Relaxed structures from a DFT study of adsorbed atomic C on the (0001) surface of Ru (P63/mmc); unreconstructed, on the vicinal (01-19) surface with terraces 10.5 Å wide on average, between A and B steps in turn, one C per 8.1 Å of step

They can include metastable forms, forms that only their symmetry keeps from distorting, and reference structures, such as a clean host or a free molecule. Many lattices were held, and may come from another functional.

A slab (1 C and 138 Ru atoms), relaxed in PBEsol with the first 69 atoms held:
139
Lattice="8.0601 0 0 4.0301 21.3647 0 0 0 24.2" pbc="T T F"
Ru 2.687 12.112 5.488
Ru 5.373 12.112 5.488
Ru 8.06 12.112 5.488
Ru 1.343 1.81 5.565
Ru 4.03 1.81 5.565
Ru 6.717 1.81 5.565
Ru 4.03 14.392 5.949
Ru 6.717 14.392 5.949
Ru 9.403 14.392 5.949
Ru 2.687 4.09 6.026
Ru 5.373 4.09 6.026
Ru 8.06 4.09 6.026
Ru 5.373 16.673 6.41
Ru 8.06 16.673 6.41
Ru 10.747 16.673 6.41
Ru 1.343 6.371 6.487
Ru 4.03 6.371 6.487
Ru 6.717 6.371 6.487
Ru 2.687 8.651 6.949
Ru 5.373 8.651 6.949
Ru 8.06 8.651 6.949
Ru 4.03 18.954 6.872
Ru 6.717 18.954 6.872
Ru 9.403 18.954 6.872
Ru 5.373 21.234 7.333
Ru 8.06 21.234 7.333
Ru 10.747 21.234 7.333
Ru 4.03 10.932 7.41
Ru 6.717 10.932 7.41
Ru 9.403 10.932 7.41
Ru 2.687 2.15 7.794
Ru 5.373 2.15 7.794
Ru 8.06 2.15 7.794
Ru 2.687 13.213 7.871
Ru 5.373 13.213 7.871
Ru 8.06 13.213 7.871
Ru 1.343 4.431 8.255
Ru 4.03 4.431 8.255
Ru 6.717 4.431 8.255
Ru 4.03 15.493 8.332
Ru 6.717 15.493 8.332
Ru 9.403 15.493 8.332
Ru 2.687 6.711 8.717
Ru 5.373 6.711 8.717
Ru 8.06 6.711 8.717
Ru 5.373 17.774 8.793
Ru 8.06 17.774 8.793
Ru 10.747 17.774 8.793
Ru 4.03 8.992 9.178
Ru 6.717 8.992 9.178
Ru 9.403 8.992 9.178
Ru 4.03 20.054 9.255
Ru 6.717 20.054 9.255
Ru 9.403 20.054 9.255
Ru 2.687 11.272 9.639
Ru 5.373 11.272 9.639
Ru 8.06 11.272 9.639
Ru 1.343 0.97 9.716
Ru 4.03 0.97 9.716
Ru 6.717 0.97 9.716
Ru 4.03 13.553 10.1
Ru 6.717 13.553 10.1
Ru 9.403 13.553 10.1
Ru 2.687 3.251 10.177
Ru 5.373 3.251 10.177
Ru 8.06 3.251 10.177
Ru 5.373 15.834 10.562
Ru 8.06 15.834 10.562
Ru 10.747 15.834 10.562
Ru 1.343 5.528 10.642
Ru 4.031 5.528 10.642
Ru 6.717 5.532 10.643
Ru 4.03 18.118 11.008
Ru 6.717 18.119 11.008
Ru 9.404 18.118 11.008
Ru 2.687 7.822 11.099
Ru 5.373 7.825 11.083
Ru 8.061 7.825 11.083
Ru 5.375 20.409 11.493
Ru 8.059 20.409 11.493
Ru 10.747 20.41 11.495
Ru 4.028 10.111 11.555
Ru 6.717 10.116 11.551
Ru 9.406 10.111 11.555
Ru 2.687 1.304 11.967
Ru 5.378 1.306 11.969
Ru 8.055 1.306 11.969
Ru 2.687 12.38 12.035
Ru 5.372 12.382 12.031
Ru 8.061 12.382 12.031
Ru 1.345 3.58 12.438
Ru 4.028 3.58 12.438
Ru 6.717 3.587 12.424
Ru 4.03 14.651 12.512
Ru 6.717 14.652 12.51
Ru 9.403 14.651 12.512
Ru 2.687 5.87 12.847
Ru 5.371 5.867 12.886
Ru 8.063 5.867 12.886
Ru 5.373 16.922 12.941
Ru 8.061 16.922 12.941
Ru 10.747 16.921 12.943
Ru 4.033 8.142 13.33
Ru 9.4 8.142 13.33
Ru 6.717 8.151 13.321
Ru 4.028 19.201 13.393
Ru 6.717 19.206 13.395
Ru 9.405 19.201 13.393
Ru 2.687 10.467 13.817
Ru 5.374 10.471 13.808
Ru 8.06 10.471 13.808
Ru 6.717 0.135 13.877
Ru 1.342 0.155 13.885
Ru 4.032 0.155 13.885
Ru 4.031 12.736 14.203
Ru 6.717 12.733 14.2
Ru 9.402 12.736 14.203
Ru 2.687 2.348 14.257
Ru 5.377 2.41 14.275
Ru 8.056 2.41 14.275
Ru 5.375 14.991 14.648
Ru 8.058 14.991 14.648
Ru 10.747 14.989 14.65
Ru 6.717 4.706 14.737
Ru 1.266 4.645 14.777
Ru 4.107 4.645 14.777
Ru 4.032 17.296 15.097
Ru 6.717 17.303 15.097
Ru 9.401 17.296 15.097
Ru 5.418 7.046 15.165
Ru 8.016 7.046 15.165
Ru 2.687 7.096 15.241
Ru 5.372 19.458 15.496
Ru 8.061 19.458 15.496
Ru 10.747 19.451 15.498
Ru 4.046 9.199 15.588
Ru 6.717 9.203 15.581
Ru 9.388 9.199 15.588
C 2.687 5.275 15.898
